Relaxed structures from a DFT study of an O vacancy in amorphous In-Ga oxide (In:Ga = 1:1)

They can include metastable forms and reference structures, such as a clean host or a free molecule. Learned potentials proposed many of the starting structures, and made any amorphous part.

A periodic cell (Ga36In36O107, charge +2), relaxed in HSE06:
179
Lattice="13.1634 0 0 0 13.1634 0 0 0 13.1634" pbc="T T T"
O 13.136 8.101 0.05
O 11.854 3.083 0.348
O 11.766 10.652 0.448
O 7.808 4.981 0.5
In 0.693 10.216 0.473
Ga 8.541 12.165 0.457
Ga 2.217 0.446 0.63
O 2.562 9.24 0.742
O 6.229 2.682 0.89
O 10.547 5.457 0.945
O 6.821 12.805 0.866
O 10.038 0.088 1.047
O 10.281 8.071 0.956
O 1.181 1.854 1.219
O 1.692 11.984 1.198
O 9.407 2.732 1.294
O 3.894 0.757 1.503
Ga 5.154 5.391 1.582
In 2.623 7.415 1.693
Ga 5.891 8.512 1.685
In 5.016 12.063 1.656
O 9.066 11.044 1.847
Ga 4.766 2.32 1.936
Ga 10.924 3.769 1.857
O 3.863 3.958 1.907
O 4.661 7.147 1.988
O 7.552 7.662 1.952
Ga 11.026 6.741 2.234
In 7.685 3.535 2.254
In 11.154 11.59 2.294
O 5.69 10.2 2.437
Ga 9.71 1.166 2.499
O 1.654 5.766 2.534
In 9.047 9.173 2.526
O 0.314 10.222 2.738
O 12.76 12.77 2.796
O 6.429 5.148 2.873
O 11.242 2.245 3.03
Ga 1.233 11.889 3.012
In 0.173 1.578 3.056
Ga 2.543 4.268 3.144
O 12.609 7.347 3.122
O 11.594 5.025 3.229
O 8.258 1.813 3.421
Ga 7.811 6.362 3.39
O 9.783 7.398 3.504
O 5.631 2.368 3.574
O 8.951 4.867 3.552
Ga 0.16 5.606 3.611
O 2.957 11.38 3.621
O 0.946 3.499 3.711
O 2.3 8.361 3.693
Ga 0.491 8.746 3.75
O 5.386 12.534 3.773
O 10.608 10.143 3.898
O 10.178 13.015 3.886
O 7.69 9.435 4.146
O 1.687 0.379 4.213
Ga 6.291 10.7 4.181
In 6.961 0.66 4.468
Ga 3.184 9.804 4.491
O 3.621 4.665 4.571
In 3.658 0.025 4.763
Ga 10.208 5.043 4.915
In 10.78 1.56 5.046
Ga 4.946 3.404 4.973
O 4.943 9.61 5.036
O 7.518 11.876 5.032
In 10.931 8.377 5.073
O 12.787 1.48 5.247
O 7.556 6.935 5.181
In 9.535 11.473 5.227
O 0.766 5.535 5.398
O 12.977 8.706 5.512
O 3.927 1.98 5.553
O 11.208 3.631 5.687
In 0.237 3.435 5.833
Ga 7.909 8.672 5.775
O 11.116 6.436 5.865
O 6.301 4.183 5.958
Ga 1.049 0.461 6.084
O 9.154 1.422 6.209
In 2.862 5.751 6.198
O 2.558 10.054 6.196
O 9.54 9.349 6.345
O 6.496 1.232 6.392
O 8.931 4.733 6.447
Ga 7.3 5.677 6.487
O 0.085 12.133 6.532
O 4.545 6.84 6.597
Ga 4.916 8.588 6.616
O 2.875 12.996 6.765
In 7.739 2.874 6.912
In 0.61 10.123 6.851
O 6.691 9.044 7.042
O 1.329 2.148 7.075
In 12.873 6.519 7.074
O 10.124 12.169 7.113
O 3.521 4.236 7.521
In 3.442 1.975 7.569
O 1.697 6.855 7.608
In 10.715 4.109 7.716
O 12.855 4.385 7.776
Ga 6.331 0.22 7.922
Ga 9.592 0.763 7.916
O 5.523 11.754 7.905
In 3.297 11.279 7.996
O 6.818 6.327 8.135
O 4.41 9.448 8.211
O 12.026 10.086 8.182
In 12.001 12.225 8.212
O 9.363 2.722 8.419
In 5.026 5.309 8.5
In 9.933 9.968 8.487
Ga 6.406 10.216 8.501
O 11.334 1.043 8.601
O 6.867 3.646 8.675
O 1.483 10.354 8.745
O 7.976 0.377 8.801
O 5.149 1.391 8.762
O 12.322 7.407 8.86
In 1.074 3.445 9.132
O 9.447 8.003 9.067
O 8.081 10.622 9.07
O 10.255 5.234 9.365
Ga 2.057 6.666 9.383
O 2.582 2.077 9.484
O 0.258 12.959 9.637
O 3.924 6.82 9.679
Ga 10.792 6.968 9.746
O 10.462 11.705 9.843
Ga 5.783 2.712 9.856
In 7.69 7.266 9.85
Ga 4.394 8.566 9.863
In 0.072 9.283 9.902
In 8.623 3.868 10.009
O 6.25 8.83 9.951
O 3.261 12.197 9.962
Ga 12.264 1.119 10.241
O 1.894 5.036 10.155
O 4.764 4.177 10.284
In 8.421 12.244 10.415
O 1.227 7.71 10.645
O 13.035 2.712 10.703
Ga 1.548 12.171 10.673
O 7.678 5.493 10.949
O 6.307 11.591 10.898
O 3.62 9.649 11.018
O 11.456 9.336 11.074
Ga 3.131 1.687 11.155
Ga 4.625 12.214 11.214
O 6.956 2.885 11.333
O 4.834 0.946 11.503
O 9.99 3.333 11.463
O 0.54 10.876 11.53
O 10.78 6.777 11.646
O 11.532 0.383 11.745
In 3.435 4.975 11.696
In 11.42 11.413 11.693
O 8.126 8.043 11.819
In 7.066 9.79 11.772
O 2.02 0.404 11.946
O 8.487 0.516 12.04
In 11.277 4.762 12.121
Ga 6.722 4.54 12.249
Ga 0.904 6.807 12.243
O 8.765 11.013 12.174
O 2.691 3.098 12.262
O 0.101 5.153 12.381
In 6.618 1.219 12.637
Ga 11.392 8.393 12.64
In 10.207 1.68 12.695
In 0.655 3.095 12.733
Ga 3.893 9.735 12.772
O 5.165 5.235 12.909
O 2.558 6.442 12.939
O 4.198 11.573 12.938
In 8.813 6.68 13.143
O 5.604 9.052 13.111

A periodic cell (Ga36In36O107, charge +2), relaxed in r2SCAN:
179
Lattice="13.1634 0 0 0 13.1634 0 0 0 13.1634" pbc="T T T"
In 8.726 6.71 0.05
O 11.817 3.118 0.355
O 11.743 10.69 0.383
In 0.675 10.211 0.461
Ga 8.551 12.158 0.463
O 7.744 4.981 0.594
Ga 2.188 0.503 0.69
O 2.572 9.275 0.676
O 6.195 2.736 0.919
O 10.414 5.495 0.885
O 10.293 8.12 0.901
O 6.771 12.693 0.87
O 10.083 0.086 1.06
O 1.552 12.056 1.161
O 1.144 1.909 1.256
O 9.393 2.756 1.31
O 3.886 0.789 1.525
Ga 5.211 5.413 1.648
In 2.622 7.419 1.645
Ga 5.893 8.522 1.676
In 4.904 12 1.741
Ga 10.904 3.811 1.886
O 3.864 4.017 1.937
O 7.562 7.673 1.903
O 9.061 11.075 1.875
Ga 4.738 2.357 1.983
O 4.674 7.159 1.976
Ga 11.056 6.756 2.174
In 7.676 3.536 2.341
In 11.175 11.574 2.283
Ga 9.717 1.169 2.513
O 1.602 5.768 2.491
In 9.043 9.184 2.495
O 5.665 10.141 2.542
O 0.335 10.19 2.638
O 12.739 12.738 2.922
O 11.756 5.107 2.976
O 6.473 5.192 2.976
Ga 1.248 11.84 3.038
In 0.117 1.567 3.064
O 11.193 2.274 3.095
Ga 2.476 4.277 3.132
O 3.226 11.463 3.188
O 8.152 1.706 3.286
O 12.555 7.535 3.258
Ga 7.934 6.361 3.424
O 9.727 7.374 3.421
O 5.609 2.421 3.615
Ga 0.149 5.814 3.62
O 2.404 8.302 3.57
O 9.029 4.803 3.68
O 1.007 3.376 3.766
Ga 0.637 8.926 3.94
O 10.654 10.114 3.882
O 5.548 12.55 3.851
O 10.1 13.001 3.915
Ga 3.255 9.873 4.122
O 1.731 0.23 4.242
O 7.737 9.516 4.179
Ga 6.319 10.754 4.276
O 3.535 4.666 4.589
In 7.153 0.629 4.661
In 3.747 13.161 4.746
Ga 4.811 3.364 4.974
In 10.974 8.29 4.988
O 1.655 10.326 5.001
In 10.732 1.482 5.141
O 12.765 1.487 5.233
O 7.513 7.015 5.16
O 4.789 9.84 5.162
Ga 9.922 4.958 5.348
In 9.586 11.398 5.269
O 7.543 11.829 5.342
O 0.756 5.561 5.376
O 3.784 1.953 5.549
O 12.962 8.533 5.694
In 0.265 3.439 5.804
Ga 8.028 8.697 5.789
O 11.091 3.56 5.927
O 11.026 6.384 5.878
Ga 1.041 0.455 6.029
O 8.885 1.542 6.074
O 5.904 4.214 6.187
In 2.932 5.759 6.242
O 4.758 6.811 6.264
O 6.31 1.256 6.448
Ga 6.806 5.855 6.423
O 9.648 9.382 6.372
O 8.479 4.85 6.513
Ga 4.975 8.574 6.539
O 0.054 12.222 6.61
In 0.547 10.211 6.757
O 2.999 12.825 6.771
In 7.54 3.009 6.946
O 10.306 12.625 6.899
O 1.353 2.051 7.04
In 12.872 6.577 7.007
O 6.731 9.043 7.014
In 3.425 1.795 7.594
O 1.763 6.883 7.596
O 3.286 4.224 7.717
Ga 9.447 0.881 7.817
O 13.033 4.386 7.773
Ga 6.298 0.155 7.917
O 4.191 9.29 8.047
O 5.58 11.631 8.002
In 11.106 3.557 8.111
O 6.586 6.302 8.228
O 12.056 10.227 8.229
In 3.405 11.287 8.187
In 11.951 12.396 8.236
O 9.198 2.706 8.374
Ga 6.623 10.188 8.483
O 1.588 10.251 8.529
O 11.378 1.392 8.618
In 5.006 5.009 8.696
O 7.947 0.308 8.766
O 5.092 1.219 8.833
O 6.694 3.525 8.83
O 12.281 7.463 8.799
In 10.127 9.763 8.852
O 9.406 7.81 9.022
In 1.323 3.566 9.092
O 8.259 10.576 9.131
O 10.395 5.023 9.404
Ga 2.116 6.701 9.376
O 2.563 1.982 9.522
Ga 10.811 6.795 9.648
O 0.262 13.054 9.645
O 3.99 6.749 9.712
Ga 4.42 8.529 9.746
In 0.132 9.355 9.846
O 10.501 11.89 9.821
In 7.614 7.195 9.863
O 6.262 8.888 9.865
In 8.563 3.83 10.023
Ga 5.726 2.453 10.059
O 3.248 12.245 10.051
Ga 12.357 1.282 10.274
O 1.889 5.144 10.29
In 8.45 12.285 10.44
O 4.613 3.89 10.453
O 1.255 7.784 10.589
O 13.114 2.884 10.667
Ga 1.535 12.336 10.764
O 11.363 9.445 10.923
O 3.69 9.658 10.905
O 6.341 11.66 10.905
O 7.635 5.434 10.998
Ga 3.137 1.825 11.227
Ga 4.662 12.288 11.252
O 7.011 2.817 11.422
O 9.997 3.279 11.42
O 4.875 1.05 11.508
O 10.788 6.813 11.547
O 0.55 10.921 11.454
In 11.484 11.534 11.67
O 11.638 0.495 11.765
In 3.443 5.033 11.797
O 8.081 8.031 11.793
In 7.062 9.82 11.765
O 2.021 0.52 11.996
O 8.51 0.496 12.108
In 11.212 4.792 12.102
Ga 0.86 6.847 12.169
O 8.8 10.998 12.167
Ga 6.711 4.454 12.345
O 2.667 3.169 12.378
O 0.032 5.232 12.442
Ga 11.314 8.441 12.509
In 10.228 1.7 12.739
Ga 3.881 9.759 12.682
In 6.643 1.192 12.784
In 0.621 3.188 12.775
O 2.513 6.53 12.907
O 4.161 11.607 12.919
O 5.185 5.28 12.95
O 13.075 8.185 13.061
O 5.596 9.107 13.106

A periodic cell (Ga36In36O107, charge +2), relaxed in HSE06:
179
Lattice="13.1634 0 0 0 13.1634 0 0 0 13.1634" pbc="T T T"
In 8.693 6.753 0.096
O 11.798 3.139 0.345
O 11.789 10.781 0.417
In 0.674 10.207 0.493
Ga 8.515 12.17 0.471
O 7.737 5 0.551
O 2.557 9.25 0.641
Ga 2.176 0.517 0.678
O 10.392 5.527 0.886
O 10.3 8.134 0.88
O 6.748 12.729 0.885
O 6.205 2.722 0.967
O 10.04 0.118 1.06
O 1.586 12.054 1.15
O 1.104 1.904 1.221
O 9.387 2.779 1.309
O 3.871 0.803 1.517
Ga 5.213 5.402 1.639
In 2.638 7.416 1.642
Ga 5.891 8.532 1.669
In 4.877 12.019 1.739
Ga 10.9 3.839 1.875
O 7.57 7.694 1.895
O 9.064 11.091 1.865
Ga 4.743 2.349 2.016
O 3.878 4.014 1.976
O 4.686 7.154 1.957
Ga 11.059 6.782 2.172
In 7.692 3.562 2.324
In 11.156 11.629 2.288
Ga 9.701 1.197 2.511
O 1.627 5.779 2.526
In 9.05 9.217 2.505
O 5.64 10.159 2.509
O 0.373 10.211 2.673
O 11.787 5.137 2.928
O 6.499 5.201 2.945
O 12.753 12.771 2.871
In 0.097 1.59 3.04
Ga 1.254 11.867 3.01
O 11.19 2.308 3.072
Ga 2.485 4.284 3.161
O 3.209 11.464 3.212
O 8.175 1.767 3.341
O 12.564 7.561 3.259
Ga 7.94 6.38 3.425
O 9.736 7.412 3.407
O 2.41 8.316 3.542
Ga 0.153 5.85 3.62
O 5.584 2.386 3.655
O 9.051 4.841 3.668
O 1.033 3.342 3.771
O 10.652 10.155 3.862
O 5.51 12.552 3.856
O 10.129 13.042 3.913
Ga 0.658 8.941 3.967
O 7.678 9.473 4.132
Ga 3.257 9.87 4.131
Ga 6.313 10.757 4.236
O 1.714 0.203 4.268
In 7.105 0.643 4.626
O 3.516 4.615 4.645
In 3.718 13.112 4.791
Ga 4.796 3.32 5.026
In 10.972 8.323 4.981
In 10.703 1.572 5.096
O 4.806 9.834 5.141
O 1.696 10.256 5.077
O 12.727 1.506 5.212
O 7.525 7.001 5.162
O 7.573 11.841 5.222
In 9.609 11.431 5.272
Ga 9.918 4.992 5.351
O 0.743 5.548 5.369
O 3.821 1.887 5.61
O 12.943 8.553 5.699
In 0.289 3.432 5.797
Ga 8.019 8.704 5.752
O 11.092 3.594 5.919
O 11.03 6.41 5.857
Ga 0.959 0.45 5.998
O 8.928 1.538 6.1
O 5.918 4.195 6.188
O 4.763 6.823 6.237
In 2.957 5.759 6.268
O 9.632 9.388 6.29
Ga 6.8 5.842 6.417
O 6.377 1.236 6.463
O 8.473 4.837 6.498
Ga 4.992 8.581 6.524
O 0.031 12.204 6.628
In 0.545 10.203 6.787
O 3.036 12.765 6.807
O 1.352 2.007 7.002
In 7.558 2.999 6.952
In 12.87 6.573 6.986
O 6.744 9.051 7.001
O 10.266 12.55 6.969
In 3.39 1.696 7.618
O 1.753 6.859 7.59
O 3.289 4.245 7.736
Ga 9.45 0.859 7.822
O 13.042 4.341 7.764
Ga 6.312 0.149 7.938
O 4.197 9.276 8.034
O 5.614 11.617 8.009
In 11.106 3.536 8.089
O 6.579 6.291 8.218
In 3.428 11.25 8.206
O 12.058 10.215 8.283
In 11.931 12.372 8.256
O 9.204 2.691 8.385
O 1.594 10.24 8.542
Ga 6.664 10.182 8.479
O 11.377 1.374 8.616
In 5.013 4.997 8.708
O 7.959 0.293 8.792
O 5.096 1.211 8.836
O 6.697 3.51 8.827
O 12.295 7.428 8.78
O 9.427 7.826 9.046
In 10.161 9.776 9.016
In 1.339 3.584 9.097
O 8.28 10.566 9.169
O 10.373 5.009 9.343
Ga 2.118 6.698 9.37
O 2.555 1.987 9.518
Ga 10.822 6.76 9.606
O 3.987 6.75 9.686
Ga 4.44 8.517 9.728
O 0.238 13.027 9.667
In 7.629 7.191 9.84
O 6.279 8.873 9.845
In 0.159 9.361 9.869
O 10.51 11.881 9.894
In 8.569 3.826 10.009
Ga 5.726 2.454 10.055
O 3.255 12.225 10.054
Ga 12.356 1.281 10.266
O 1.898 5.148 10.294
O 4.61 3.886 10.456
In 8.44 12.279 10.469
O 1.242 7.767 10.585
O 13.132 2.87 10.652
Ga 1.544 12.329 10.759
O 7.597 5.423 10.927
O 3.709 9.629 10.898
O 6.33 11.641 10.9
O 11.383 9.458 10.954
Ga 3.135 1.822 11.223
Ga 4.667 12.288 11.26
O 6.993 2.826 11.429
O 9.982 3.31 11.43
O 4.872 1.048 11.511
O 10.812 6.795 11.504
O 0.565 10.919 11.464
In 11.552 11.57 11.701
O 11.628 0.53 11.768
In 3.43 5.013 11.806
O 8.065 8.009 11.786
In 7.046 9.801 11.754
O 2.034 0.509 11.985
O 8.487 0.508 12.113
In 11.189 4.809 12.133
Ga 0.859 6.839 12.171
O 8.731 10.998 12.19
Ga 6.708 4.488 12.299
O 2.641 3.162 12.364
O 0.017 5.228 12.424
Ga 11.315 8.382 12.478
In 10.205 1.717 12.73
Ga 3.88 9.752 12.672
In 6.63 1.217 12.793
In 0.597 3.191 12.75
O 5.17 5.251 12.946
O 2.498 6.5 12.921
O 4.173 11.592 12.918
O 13.068 8.183 13.053
O 5.592 9.094 13.096

A periodic cell (Ga36In36O107, charge +2), relaxed in r2SCAN:
179
Lattice="13.1634 0 0 0 13.1634 0 0 0 13.1634" pbc="T T T"
In 8.761 6.63 0.047
O 11.7 10.546 0.26
In 0.671 10.136 0.408
O 11.922 3.115 0.47
Ga 8.522 12.176 0.545
Ga 2.1 0.376 0.616
O 7.747 4.934 0.715
O 2.525 9.193 0.726
O 6.659 12.514 0.717
O 10.478 5.482 0.93
O 10.275 8.092 0.885
O 6.056 2.714 0.994
O 10.19 0.013 1.167
O 3.849 0.709 1.179
O 1.244 12.063 1.151
O 1.229 1.876 1.294
O 9.431 2.769 1.392
Ga 5.231 5.398 1.581
Ga 4.382 2.39 1.694
O 3.784 4.173 1.718
In 2.617 7.312 1.669
Ga 5.86 8.478 1.696
In 4.821 11.98 1.698
O 7.525 7.597 1.922
O 9.074 11.068 1.94
Ga 10.923 3.785 1.961
O 4.669 7.12 2.012
Ga 11.064 6.764 2.202
In 11.286 11.403 2.16
In 7.612 3.394 2.439
In 8.971 9.142 2.481
O 0.14 10.149 2.548
O 5.596 10.117 2.506
Ga 9.67 1.119 2.558
O 7.827 1.234 2.62
O 1.718 5.661 2.569
O 6.386 5.102 3.009
O 3.107 11.405 2.986
In 0.14 1.523 3.096
O 11.684 5.064 3.128
Ga 1.155 11.782 3.096
O 12.602 12.684 3.124
O 11.177 2.202 3.151
Ga 2.661 4.11 3.212
O 12.608 7.435 3.161
Ga 7.843 6.294 3.433
O 9.733 7.382 3.437
O 4.077 2.305 3.513
O 9.005 4.793 3.641
Ga 0.197 5.689 3.558
O 2.321 8.316 3.577
O 1.024 3.396 3.754
O 5.414 12.573 3.803
Ga 0.538 8.895 3.85
O 10.621 10.154 3.883
O 7.578 9.35 4.118
Ga 3.148 9.929 4.054
O 1.725 0.271 4.194
Ga 6.2 10.679 4.218
O 9.613 0.213 4.307
In 7.155 0.529 4.435
In 3.759 0.419 4.621
O 6.836 2.726 4.585
O 3.667 4.624 4.682
O 1.476 10.482 4.819
Ga 5.057 3.363 4.952
In 10.902 8.337 5.016
O 4.66 9.809 5.13
O 7.463 11.712 5.145
In 10.817 1.616 5.239
Ga 10.089 5.012 5.163
O 7.55 6.924 5.24
In 9.506 11.366 5.206
O 12.821 1.489 5.284
O 0.746 5.585 5.359
O 12.909 8.589 5.621
O 11.298 3.692 5.748
In 0.366 3.451 5.8
Ga 7.922 8.683 5.777
O 11.014 6.454 5.883
O 4.634 1.837 5.974
Ga 1.115 0.413 6.051
In 2.781 5.812 6.139
O 9.544 9.375 6.336
O 5.92 4.409 6.521
O 8.769 4.723 6.503
O 7.304 0.808 6.633
In 7.555 2.972 6.636
Ga 7.25 5.776 6.644
O 4.501 6.881 6.597
Ga 4.872 8.634 6.575
In 0.424 10.308 6.667
O 13.105 12.32 6.651
O 2.918 12.89 6.657
O 1.52 2.076 6.895
O 9.58 2.109 6.934
In 12.825 6.561 6.997
O 6.641 9.088 7.004
O 10.123 12.426 6.955
Ga 8.969 0.496 7.592
In 3.466 2.044 7.639
O 1.665 6.948 7.573
O 3.107 4.321 7.686
O 13.027 4.347 7.777
In 11.065 3.454 7.91
O 5.55 11.734 8.039
Ga 6.293 0.213 8.111
O 4.231 9.463 8.099
In 3.334 11.399 8.088
O 11.987 10.289 8.206
In 4.869 5.375 8.335
O 6.776 6.302 8.332
In 11.838 12.528 8.284
O 1.543 10.275 8.401
Ga 6.554 10.227 8.516
O 5.229 1.523 8.767
O 11.429 1.565 8.808
O 7.457 3.24 8.765
O 12.236 7.44 8.782
In 10.082 9.775 8.87
O 7.915 0.409 9.086
O 9.4 7.796 9.064
O 8.23 10.655 9.065
In 1.291 3.648 9.173
O 10.371 4.932 9.2
Ga 2.076 6.781 9.331
O 2.602 2.086 9.538
Ga 10.792 6.723 9.627
O 3.941 6.874 9.651
O 0.215 13.087 9.664
Ga 4.392 8.634 9.766
In 0.085 9.363 9.752
Ga 6.011 2.772 9.861
O 6.252 8.898 9.905
O 10.467 11.913 9.864
In 7.634 7.229 9.995
O 3.231 12.276 10.002
O 4.918 4.223 10.122
In 8.787 3.882 10.165
O 1.912 5.24 10.311
Ga 12.411 1.372 10.386
O 1.224 7.84 10.559
In 8.443 12.255 10.579
Ga 1.516 12.325 10.708
O 0.068 2.933 10.832
O 11.335 9.425 10.875
O 3.619 9.697 10.943
O 6.295 11.577 10.887
Ga 3.207 1.731 11.214
O 7.883 5.47 11.175
Ga 4.615 12.194 11.279
O 0.546 10.901 11.4
O 4.871 0.918 11.509
O 6.997 2.853 11.468
O 10.188 3.252 11.48
O 10.822 6.72 11.52
In 11.55 11.545 11.62
In 3.587 5.077 11.651
O 11.688 0.495 11.839
O 1.943 0.528 11.937
O 8.084 8.064 11.89
In 7.011 9.825 11.858
Ga 0.954 6.861 12.143
In 11.379 4.779 12.24
O 8.76 10.985 12.249
O 8.518 0.519 12.283
O 2.863 3.183 12.301
Ga 6.798 4.465 12.395
Ga 11.308 8.461 12.492
O 0.178 5.245 12.579
Ga 3.819 9.673 12.72
In 6.561 1.174 12.831
O 2.632 6.566 12.835
In 10.297 1.67 12.858
In 0.8 3.221 12.874
O 5.278 5.355 12.862
O 4.014 11.524 12.913
O 13.072 8.143 13.018
O 5.538 9.033 13.119

A periodic cell (Ga36In36O107, charge +2), relaxed in HSE06:
179
Lattice="13.1634 0 0 0 13.1634 0 0 0 13.1634" pbc="T T T"
In 8.734 6.673 0.094
O 11.728 10.602 0.277
In 0.661 10.124 0.419
O 11.903 3.13 0.463
Ga 8.497 12.185 0.549
Ga 2.089 0.382 0.611
O 7.751 4.949 0.667
O 2.508 9.163 0.686
O 6.654 12.571 0.763
O 10.464 5.502 0.935
O 10.282 8.095 0.866
O 6.07 2.68 1.038
O 1.276 12.045 1.133
O 10.152 0.032 1.166
O 3.829 0.712 1.198
O 1.184 1.862 1.271
O 9.433 2.781 1.406
Ga 5.232 5.382 1.578
In 2.632 7.312 1.669
Ga 5.865 8.486 1.696
In 4.81 11.992 1.704
Ga 4.41 2.36 1.752
O 3.805 4.141 1.759
O 7.538 7.613 1.921
O 9.088 11.061 1.913
Ga 10.93 3.788 1.965
O 4.681 7.112 1.993
Ga 11.072 6.772 2.203
In 11.276 11.425 2.157
In 7.626 3.403 2.433
In 8.977 9.162 2.498
O 5.599 10.132 2.487
Ga 9.688 1.122 2.579
O 1.736 5.671 2.592
O 0.154 10.154 2.551
O 7.865 1.282 2.706
O 6.424 5.109 2.974
O 3.107 11.391 2.985
In 0.15 1.518 3.102
O 11.711 5.073 3.096
Ga 1.163 11.782 3.067
O 12.616 12.692 3.079
O 11.192 2.211 3.15
Ga 2.662 4.122 3.229
O 12.617 7.441 3.16
Ga 7.858 6.302 3.435
O 9.742 7.403 3.426
O 4.098 2.263 3.558
O 9.021 4.809 3.649
Ga 0.205 5.707 3.564
O 2.321 8.323 3.559
O 1.043 3.377 3.757
O 5.4 12.575 3.822
Ga 0.543 8.905 3.854
O 10.619 10.168 3.871
O 7.549 9.344 4.096
Ga 3.139 9.93 4.064
O 1.721 0.254 4.177
Ga 6.195 10.689 4.2
O 9.685 0.196 4.311
In 7.125 0.538 4.454
O 6.817 2.73 4.625
In 3.744 0.39 4.662
O 3.667 4.597 4.708
O 1.473 10.457 4.832
Ga 5.042 3.322 4.985
In 10.899 8.348 5.013
O 4.665 9.804 5.111
O 7.487 11.723 5.091
In 10.832 1.629 5.232
Ga 10.088 5.013 5.184
O 7.548 6.926 5.233
In 9.521 11.375 5.21
O 12.826 1.483 5.292
O 0.757 5.563 5.361
O 12.894 8.602 5.619
In 0.395 3.425 5.8
O 11.306 3.694 5.757
Ga 7.908 8.692 5.754
O 11.031 6.457 5.862
Ga 1.123 0.378 6.04
O 4.618 1.804 6.016
In 2.792 5.813 6.142
O 9.53 9.373 6.278
O 8.754 4.727 6.494
O 7.299 0.812 6.643
In 7.562 2.978 6.643
O 5.917 4.404 6.551
Ga 7.235 5.775 6.63
O 4.495 6.9 6.584
Ga 4.875 8.651 6.568
O 2.891 12.771 6.586
In 0.421 10.308 6.672
O 13.092 12.312 6.667
O 1.586 2.042 6.83
O 9.587 2.102 6.919
In 12.832 6.56 6.975
O 6.641 9.117 6.988
O 10.106 12.407 6.979
Ga 8.964 0.497 7.585
O 1.66 6.927 7.562
In 3.48 2.162 7.662
O 3.13 4.352 7.693
O 13.053 4.29 7.777
In 11.091 3.423 7.903
Ga 6.284 0.234 8.126
O 4.226 9.477 8.085
In 3.331 11.395 8.082
O 5.561 11.746 8.057
O 11.98 10.278 8.235
In 4.876 5.42 8.34
O 6.78 6.331 8.311
In 11.822 12.505 8.292
O 1.538 10.263 8.395
Ga 6.577 10.242 8.509
O 11.417 1.548 8.81
O 5.228 1.552 8.783
O 7.485 3.226 8.768
O 12.253 7.402 8.766
In 10.105 9.781 8.985
O 7.918 0.388 9.08
O 9.426 7.801 9.084
O 8.244 10.638 9.1
In 1.257 3.659 9.235
O 10.382 4.908 9.165
Ga 2.074 6.79 9.32
O 2.59 2.114 9.536
Ga 10.807 6.694 9.597
O 3.93 6.908 9.621
Ga 4.4 8.657 9.749
O 0.183 13.068 9.684
In 0.101 9.371 9.758
Ga 6.021 2.813 9.85
O 6.259 8.901 9.883
O 10.471 11.901 9.905
In 7.647 7.241 9.974
O 3.22 12.265 9.994
In 8.805 3.896 10.149
O 4.922 4.257 10.111
O 1.929 5.253 10.305
Ga 12.384 1.356 10.392
O 1.212 7.832 10.553
In 8.434 12.258 10.591
Ga 1.511 12.321 10.703
O 0.052 2.905 10.841
O 11.348 9.424 10.892
O 3.65 9.706 10.947
O 6.285 11.572 10.898
O 7.854 5.467 11.104
Ga 3.193 1.726 11.21
Ga 4.603 12.182 11.278
O 0.546 10.895 11.394
O 4.844 0.903 11.523
O 6.962 2.864 11.473
O 10.165 3.272 11.494
O 10.839 6.702 11.489
In 11.581 11.56 11.638
In 3.573 5.059 11.661
O 11.651 0.508 11.846
In 6.998 9.814 11.843
O 1.944 0.515 11.93
O 8.064 8.047 11.882
Ga 0.952 6.853 12.14
O 8.492 0.529 12.276
O 2.822 3.183 12.277
In 11.352 4.788 12.269
O 8.705 10.992 12.257
Ga 6.801 4.502 12.35
O 0.161 5.232 12.538
Ga 11.308 8.398 12.46
Ga 3.825 9.675 12.724
In 6.539 1.187 12.819
In 10.262 1.682 12.86
In 0.772 3.219 12.872
O 5.26 5.319 12.864
O 2.613 6.531 12.85
O 4.034 11.516 12.923
O 13.064 8.136 13.005
O 5.543 9.032 13.119
